Relaxed structures: P-3m1 MgCl2(0001) on R3m InGaZnO4(11-20)

13 cells of MgCl2(0001) on 3 of InGaZnO4(11-20), with [4-510] along [2-201]; the film is strained by +3.9% and −3.5% in the plane and +0.1% along its normal. The learned potential PET-MAD placed the film on the substrate, for up to three pairs of terminations. DFT then relaxed up to 6 Å on each side of the interface, with the rest of the substrate held and the rest of the film rigid, and the same atoms of each slab alone.

The interface (104 Cl, 33 Ga, 33 In, 52 Mg, 132 O and 33 Zn atoms), relaxed in r2SCAN+rVV10:
387
Lattice="-3.822 8.5737 0 -13.3769 -8.5737 0 0 0 53.76" pbc="T T F"
O -15.221 -4.394 6.993
O -9.488 -4.394 6.993
O -15.274 -0.741 7.023
O -9.541 -0.741 7.023
O -3.808 -0.741 7.023
O -7.577 4.18 6.993
O -13.064 -6.434 7.104
O -11.594 -2.841 7.136
O -5.861 -2.841 7.136
O -11.153 2.14 7.104
O -5.42 2.14 7.104
O -3.95 5.733 7.136
In -11.442 -5.138 7.251
Ga -15.481 -2.555 7.265
Ga -9.748 -2.555 7.265
Ga -4.015 -2.555 7.265
In -9.531 3.436 7.251
In -3.798 3.436 7.251
Zn -13.01 -8.293 7.363
Zn -11.1 0.28 7.363
Zn -5.367 0.28 7.363
O -12.35 -0.506 8.632
O -6.617 -0.506 8.632
O -0.884 -0.506 8.632
Zn -14.282 -0.008 8.646
Zn -8.549 -0.008 8.646
Zn -2.816 -0.008 8.646
O -10.463 -6.574 8.664
In -14.308 -5.524 8.665
Ga -12.453 -2.486 8.746
Ga -6.72 -2.486 8.746
O -8.553 2 8.664
O -2.82 2 8.664
In -12.398 3.05 8.665
In -6.665 3.05 8.665
Ga -4.809 6.088 8.746
O -14.339 -2.477 8.809
O -8.607 -2.477 8.809
O -6.696 6.097 8.809
O -12.497 -4.435 8.978
O -10.586 4.138 8.978
O -4.853 4.138 8.978
O -13.399 -6.634 10.394
In -11.465 -5.611 10.421
O -9.589 -4.479 10.388
Ga -15.294 -2.521 10.425
Ga -9.561 -2.521 10.425
O -11.461 -2.397 10.403
O -5.728 -2.397 10.403
O -15.241 -0.502 10.358
O -9.508 -0.502 10.358
O -3.775 -0.502 10.358
Zn -17.178 -0.022 10.414
Zn -11.445 -0.022 10.414
Zn -5.712 -0.022 10.414
O -11.488 1.939 10.394
O -5.755 1.939 10.394
In -9.554 2.963 10.421
In -3.821 2.963 10.421
O -7.678 4.095 10.388
O -1.945 4.095 10.388
Ga -7.65 6.053 10.425
O -3.817 6.177 10.403
O -10.51 -6.6 12.05
In -14.332 -5.541 12.05
O -12.421 -4.467 12.05
O -14.332 -2.5 12.05
Ga -12.421 -2.518 12.05
O -8.599 -2.5 12.05
Ga -6.688 -2.518 12.05
O -12.421 -0.55 12.05
O -0.956 -0.55 12.05
O -6.688 -0.55 12.05
Zn -14.332 0.006 12.05
Zn -8.599 0.006 12.05
Zn -2.866 0.006 12.05
O -8.599 1.974 12.05
O -2.866 1.974 12.05
In -12.421 3.033 12.05
In -6.688 3.033 12.05
O -10.51 4.107 12.05
O -4.777 4.107 12.05
O -6.688 6.074 12.05
Ga -4.777 6.055 12.05
Zn -13.377 -8.567 13.705
O -13.377 -6.6 13.705
In -11.466 -5.541 13.705
O -9.555 -4.467 13.705
Ga -15.288 -2.518 13.705
O -11.466 -2.5 13.705
Ga -9.555 -2.518 13.705
O -5.733 -2.5 13.705
O -15.288 -0.55 13.705
O -9.555 -0.55 13.705
O -3.822 -0.55 13.705
Zn -11.466 0.006 13.705
Zn -5.733 0.006 13.705
O -11.466 1.974 13.705
O -5.733 1.974 13.705
In -9.555 3.033 13.705
In -3.822 3.033 13.705
O -7.644 4.107 13.705
O -1.911 4.107 13.705
Ga -7.644 6.055 13.705
O -3.822 6.074 13.705
O -10.51 -6.6 15.36
In -14.332 -5.541 15.36
O -12.421 -4.467 15.36
O -14.332 -2.5 15.36
Ga -12.421 -2.518 15.36
O -8.599 -2.5 15.36
Ga -6.688 -2.518 15.36
O -12.421 -0.55 15.36
O -0.956 -0.55 15.36
O -6.688 -0.55 15.36
Zn -14.332 0.006 15.36
Zn -8.599 0.006 15.36
Zn -2.866 0.006 15.36
O -8.599 1.974 15.36
O -2.866 1.974 15.36
In -12.421 3.033 15.36
In -6.688 3.033 15.36
O -10.51 4.107 15.36
O -4.777 4.107 15.36
O -6.688 6.074 15.36
Ga -4.777 6.055 15.36
Zn -13.377 -8.567 17.015
O -13.377 -6.6 17.015
In -11.466 -5.541 17.015
O -9.555 -4.467 17.015
Ga -15.288 -2.518 17.015
O -11.466 -2.5 17.015
Ga -9.555 -2.518 17.015
O -5.733 -2.5 17.015
O -15.288 -0.55 17.015
O -9.555 -0.55 17.015
O -3.822 -0.55 17.015
Zn -11.466 0.006 17.015
Zn -5.733 0.006 17.015
O -11.466 1.974 17.015
O -5.733 1.974 17.015
In -9.555 3.033 17.015
In -3.822 3.033 17.015
O -7.644 4.107 17.015
O -1.911 4.107 17.015
Ga -7.644 6.055 17.015
O -3.822 6.074 17.015
O -10.51 -6.6 18.67
In -14.332 -5.541 18.67
O -12.421 -4.467 18.67
O -14.332 -2.5 18.67
Ga -12.421 -2.518 18.67
O -8.599 -2.5 18.67
Ga -6.688 -2.518 18.67
O -12.421 -0.55 18.67
O -0.956 -0.55 18.67
O -6.688 -0.55 18.67
Zn -14.332 0.006 18.67
Zn -8.599 0.006 18.67
Zn -2.866 0.006 18.67
O -8.599 1.974 18.67
O -2.866 1.974 18.67
In -12.421 3.033 18.67
In -6.688 3.033 18.67
O -10.51 4.107 18.67
O -4.777 4.107 18.67
O -6.688 6.074 18.67
Ga -4.777 6.055 18.67
O -13.403 -6.632 20.332
In -11.468 -5.615 20.298
O -9.592 -4.475 20.329
Ga -15.295 -2.524 20.297
Ga -9.566 -2.517 20.29
O -11.467 -2.399 20.322
O -5.723 -2.395 20.312
Zn -17.18 -0.017 20.308
Zn -11.453 -0.015 20.308
Zn -5.708 -0.011 20.302
O -11.489 1.945 20.328
O -5.755 1.945 20.328
In -9.552 2.963 20.299
In -3.82 2.962 20.302
O -7.675 4.093 20.335
O -1.942 4.093 20.336
Ga -7.648 6.05 20.293
O -3.819 6.168 20.32
O -15.246 -0.51 20.361
O -9.519 -0.502 20.358
O -3.775 -0.507 20.364
O -10.577 4.146 21.747
O -12.493 -4.442 21.752
O -4.842 4.125 21.763
O -14.344 -2.483 21.916
O -8.6 -2.462 21.899
O -6.684 6.085 21.902
Ga -12.46 -2.492 21.976
Ga -6.716 -2.478 21.962
In -12.401 3.051 22.031
Ga -4.802 6.075 21.977
O -10.472 -6.575 22.063
In -14.313 -5.53 22.054
O -12.364 -0.511 22.087
O -6.624 -0.501 22.077
O -0.881 -0.517 22.088
Zn -14.295 -0.003 22.069
Zn -8.555 0.009 22.062
Zn -2.805 0.003 22.062
O -8.569 2.007 22.069
O -2.826 2.001 22.075
In -6.669 3.037 22.052
Zn -11.122 0.294 23.348
Zn -13.026 -8.308 23.374
Ga -9.75 -2.551 23.431
Ga -3.995 -2.557 23.441
Zn -5.367 0.265 23.351
In -11.442 -5.148 23.466
Ga -15.48 -2.568 23.467
In -9.541 3.448 23.474
In -3.805 3.416 23.489
O -13.063 -6.448 23.622
O -11.588 -2.844 23.579
O -5.84 -2.809 23.562
O -5.442 2.121 23.618
O -11.168 2.152 23.605
O -3.95 5.73 23.59
O -15.216 -4.403 23.725
O -9.48 -4.386 23.675
O -15.279 -0.75 23.698
O -9.565 -0.733 23.674
O -3.784 -0.739 23.677
O -7.579 4.179 23.718
Cl -1.238 0.132 26.428
Cl -3.748 2.777 26.434
Cl -15.909 -2.497 26.524
Cl -5.013 -0.559 26.535
Cl -7.504 2.061 26.536
Cl -6.288 5.407 26.464
Cl -13.41 -5.111 26.562
Cl -6.157 -3.896 26.591
Cl -12.277 -1.852 26.639
Cl -14.748 0.814 26.581
Cl -9.816 -4.496 26.706
Cl -8.632 -1.248 26.651
Cl -11.129 1.409 26.671
Mg -3.316 0.744 27.797
Mg -5.857 3.404 27.814
Mg -4.643 6.71 27.807
Mg -13.008 -7.139 27.865
Mg -4.505 -2.543 27.889
Mg -14.328 -1.192 27.944
Mg -7.01 0.097 27.946
Mg -2.109 4.077 27.865
Mg -11.861 -3.84 28.037
Mg -8.184 -3.198 28.041
Mg -10.672 -0.566 28.023
Mg -13.178 2.082 28.033
Mg -9.498 2.716 27.992
Cl -2.859 -1.213 29.203
Cl -16.439 -0.568 29.241
Cl -5.338 1.446 29.211
Cl -1.728 2.059 29.197
Cl -4.209 4.706 29.175
Cl -13.946 -3.2 29.333
Cl -6.507 -1.89 29.33
Cl -7.838 4.06 29.272
Cl -11.448 -5.867 29.367
Cl -10.238 -2.54 29.418
Cl -12.75 0.086 29.388
Cl -9.018 0.746 29.371
Cl -11.532 3.386 29.391
Cl -13.403 -5.281 32.399
Cl -9.728 -4.622 32.399
Cl -15.902 -2.643 32.399
Cl -12.227 -1.983 32.399
Cl -8.552 -1.324 32.399
Cl -4.877 -0.664 32.399
Cl -1.202 -0.005 32.399
Cl -14.726 0.655 32.399
Cl -11.051 1.314 32.399
Cl -7.376 1.974 32.399
Cl -3.701 2.633 32.399
Cl -9.875 4.612 32.399
Cl -6.2 5.271 32.399
Mg -12.959 -7.267 33.766
Mg -11.783 -3.97 33.766
Mg -8.108 -3.31 33.766
Mg -4.433 -2.651 33.766
Mg -14.282 -1.332 33.766
Mg -10.607 -0.672 33.766
Mg -6.932 -0.013 33.766
Mg -3.257 0.647 33.766
Mg -13.106 1.966 33.766
Mg -9.431 2.625 33.766
Mg -5.756 3.285 33.766
Mg -2.081 3.944 33.766
Mg -4.58 6.582 33.766
Cl -11.339 -5.956 35.13
Cl -13.838 -3.318 35.13
Cl -10.163 -2.658 35.13
Cl -6.488 -1.999 35.13
Cl -2.813 -1.339 35.13
Cl -16.337 -0.68 35.13
Cl -12.662 -0.02 35.13
Cl -8.987 0.639 35.13
Cl -5.312 1.299 35.13
Cl -1.637 1.958 35.13
Cl -11.486 3.277 35.13
Cl -7.811 3.937 35.13
Cl -4.136 4.596 35.13
Cl -13.403 -5.281 38.249
Cl -9.728 -4.622 38.249
Cl -15.902 -2.643 38.249
Cl -12.227 -1.983 38.249
Cl -8.552 -1.324 38.249
Cl -4.877 -0.664 38.249
Cl -1.202 -0.005 38.249
Cl -14.726 0.655 38.249
Cl -11.051 1.314 38.249
Cl -7.376 1.974 38.249
Cl -3.701 2.633 38.249
Cl -9.875 4.612 38.249
Cl -6.2 5.271 38.249
Mg -12.959 -7.267 39.615
Mg -11.783 -3.97 39.615
Mg -8.108 -3.31 39.615
Mg -4.433 -2.651 39.615
Mg -14.282 -1.332 39.615
Mg -10.607 -0.672 39.615
Mg -6.932 -0.013 39.615
Mg -3.257 0.647 39.615
Mg -13.106 1.966 39.615
Mg -9.431 2.625 39.615
Mg -5.756 3.285 39.615
Mg -2.081 3.944 39.615
Mg -4.58 6.582 39.615
Cl -11.339 -5.956 40.98
Cl -13.838 -3.318 40.98
Cl -10.163 -2.658 40.98
Cl -6.488 -1.999 40.98
Cl -2.813 -1.339 40.98
Cl -16.337 -0.68 40.98
Cl -12.662 -0.02 40.98
Cl -8.987 0.639 40.98
Cl -5.312 1.299 40.98
Cl -1.637 1.958 40.98
Cl -11.486 3.277 40.98
Cl -7.811 3.937 40.98
Cl -4.136 4.596 40.98
Cl -13.332 -5.364 44.048
Cl -9.657 -4.704 44.048
Cl -15.831 -2.725 44.048
Cl -12.156 -2.066 44.048
Cl -8.481 -1.406 44.048
Cl -4.806 -0.747 44.048
Cl -1.131 -0.087 44.048
Cl -14.655 0.572 44.048
Cl -10.98 1.232 44.048
Cl -7.305 1.891 44.048
Cl -3.63 2.551 44.048
Cl -9.804 4.529 44.048
Cl -6.129 5.189 44.048
Mg -12.883 -7.355 45.411
Mg -11.707 -4.058 45.411
Mg -8.032 -3.398 45.411
Mg -4.357 -2.738 45.411
Mg -14.206 -1.419 45.411
Mg -10.531 -0.76 45.411
Mg -6.856 -0.1 45.411
Mg -3.181 0.559 45.411
Mg -13.03 1.878 45.411
Mg -9.355 2.538 45.411
Mg -5.68 3.197 45.411
Mg -2.005 3.857 45.411
Mg -4.504 6.495 45.411
Cl -11.264 -6.045 46.783
Cl -13.763 -3.407 46.783
Cl -10.088 -2.748 46.783
Cl -6.413 -2.088 46.783
Cl -2.738 -1.429 46.783
Cl -16.262 -0.769 46.783
Cl -12.587 -0.11 46.783
Cl -8.912 0.55 46.783
Cl -5.237 1.209 46.783
Cl -1.562 1.869 46.783
Cl -11.411 3.188 46.783
Cl -7.736 3.848 46.783
Cl -4.061 4.507 46.783

The strained slab of P-3m1 MgCl2(0001) alone (104 Cl and 52 Mg atoms), relaxed in r2SCAN+rVV10:
156
Lattice="-3.822 8.5737 0 -13.3769 -8.5737 0 0 0 33.6" pbc="T T F"
Cl -13.452 -5.177 6.7
Cl -9.778 -4.517 6.699
Cl -6.102 -3.857 6.699
Cl -15.952 -2.539 6.7
Cl -12.277 -1.879 6.701
Cl -8.602 -1.221 6.701
Cl -4.927 -0.56 6.7
Cl -1.251 0.099 6.7
Cl -14.774 0.76 6.7
Cl -11.1 1.418 6.701
Cl -7.425 2.078 6.702
Cl -3.751 2.738 6.7
Cl -6.25 5.376 6.7
Mg -13.008 -7.165 8.075
Mg -11.832 -3.867 8.074
Mg -8.158 -3.205 8.073
Mg -4.482 -2.547 8.074
Mg -14.333 -1.229 8.075
Mg -10.658 -0.57 8.076
Mg -6.982 0.091 8.076
Mg -3.307 0.75 8.074
Mg -13.155 2.069 8.075
Mg -9.482 2.729 8.075
Mg -5.808 3.389 8.076
Mg -2.13 4.047 8.074
Mg -4.629 6.686 8.075
Cl -11.384 -5.859 9.44
Cl -13.884 -3.22 9.439
Cl -10.208 -2.561 9.439
Cl -6.532 -1.901 9.438
Cl -2.858 -1.242 9.438
Cl -16.382 -0.582 9.44
Cl -12.707 0.077 9.44
Cl -9.032 0.737 9.439
Cl -5.357 1.396 9.438
Cl -1.681 2.055 9.438
Cl -11.531 3.376 9.438
Cl -7.856 4.034 9.439
Cl -4.181 4.694 9.439
Cl -13.375 -5.285 12.517
Cl -9.7 -4.626 12.517
Cl -15.874 -2.647 12.517
Cl -12.199 -1.988 12.517
Cl -8.524 -1.328 12.517
Cl -4.849 -0.669 12.517
Cl -1.174 -0.009 12.517
Cl -14.698 0.65 12.517
Cl -11.023 1.31 12.517
Cl -7.348 1.97 12.517
Cl -3.673 2.629 12.517
Cl -9.847 4.608 12.517
Cl -6.172 5.267 12.517
Mg -12.931 -7.272 13.883
Mg -11.755 -3.974 13.883
Mg -8.081 -3.314 13.883
Mg -4.405 -2.655 13.883
Mg -14.254 -1.336 13.883
Mg -10.579 -0.677 13.883
Mg -6.904 -0.017 13.883
Mg -3.229 0.643 13.883
Mg -13.078 1.962 13.883
Mg -9.403 2.621 13.883
Mg -5.729 3.281 13.883
Mg -2.053 3.94 13.883
Mg -4.552 6.578 13.883
Cl -11.311 -5.96 15.248
Cl -13.81 -3.322 15.248
Cl -10.135 -2.662 15.248
Cl -6.46 -2.003 15.248
Cl -2.785 -1.343 15.248
Cl -16.309 -0.684 15.248
Cl -12.634 -0.024 15.248
Cl -8.959 0.635 15.248
Cl -5.284 1.295 15.248
Cl -1.609 1.954 15.248
Cl -11.458 3.273 15.248
Cl -7.783 3.933 15.248
Cl -4.108 4.592 15.248
Cl -13.375 -5.285 18.367
Cl -9.7 -4.626 18.367
Cl -15.874 -2.647 18.367
Cl -12.199 -1.988 18.367
Cl -8.524 -1.328 18.367
Cl -4.849 -0.669 18.367
Cl -1.174 -0.009 18.367
Cl -14.698 0.65 18.367
Cl -11.023 1.31 18.367
Cl -7.348 1.97 18.367
Cl -3.673 2.629 18.367
Cl -9.847 4.608 18.367
Cl -6.172 5.267 18.367
Mg -12.931 -7.272 19.733
Mg -11.755 -3.974 19.733
Mg -8.081 -3.314 19.733
Mg -4.405 -2.655 19.733
Mg -14.254 -1.336 19.733
Mg -10.579 -0.677 19.733
Mg -6.904 -0.017 19.733
Mg -3.229 0.643 19.733
Mg -13.078 1.962 19.733
Mg -9.403 2.621 19.733
Mg -5.729 3.281 19.733
Mg -2.053 3.94 19.733
Mg -4.552 6.578 19.733
Cl -11.311 -5.96 21.098
Cl -13.81 -3.322 21.098
Cl -10.135 -2.662 21.098
Cl -6.46 -2.003 21.098
Cl -2.785 -1.343 21.098
Cl -16.309 -0.684 21.098
Cl -12.634 -0.024 21.098
Cl -8.959 0.635 21.098
Cl -5.284 1.295 21.098
Cl -1.609 1.954 21.098
Cl -11.458 3.273 21.098
Cl -7.783 3.933 21.098
Cl -4.108 4.592 21.098
Cl -13.304 -5.368 24.166
Cl -9.629 -4.708 24.166
Cl -15.803 -2.73 24.166
Cl -12.128 -2.07 24.166
Cl -8.453 -1.411 24.166
Cl -4.778 -0.751 24.166
Cl -1.103 -0.092 24.166
Cl -14.627 0.568 24.166
Cl -10.952 1.227 24.166
Cl -7.277 1.887 24.166
Cl -3.602 2.546 24.166
Cl -9.776 4.525 24.166
Cl -6.101 5.185 24.166
Mg -12.856 -7.359 25.529
Mg -11.68 -4.062 25.529
Mg -8.005 -3.402 25.529
Mg -4.33 -2.743 25.529
Mg -14.179 -1.424 25.529
Mg -10.504 -0.764 25.529
Mg -6.829 -0.105 25.529
Mg -3.154 0.555 25.529
Mg -13.003 1.874 25.529
Mg -9.328 2.534 25.529
Mg -5.653 3.193 25.529
Mg -1.978 3.853 25.529
Mg -4.477 6.491 25.529
Cl -11.236 -6.049 26.901
Cl -13.735 -3.411 26.901
Cl -10.06 -2.752 26.901
Cl -6.385 -2.092 26.901
Cl -2.71 -1.433 26.901
Cl -16.234 -0.773 26.901
Cl -12.559 -0.114 26.901
Cl -8.884 0.546 26.901
Cl -5.209 1.205 26.901
Cl -1.534 1.865 26.901
Cl -11.383 3.184 26.901
Cl -7.708 3.843 26.901
Cl -4.033 4.503 26.901
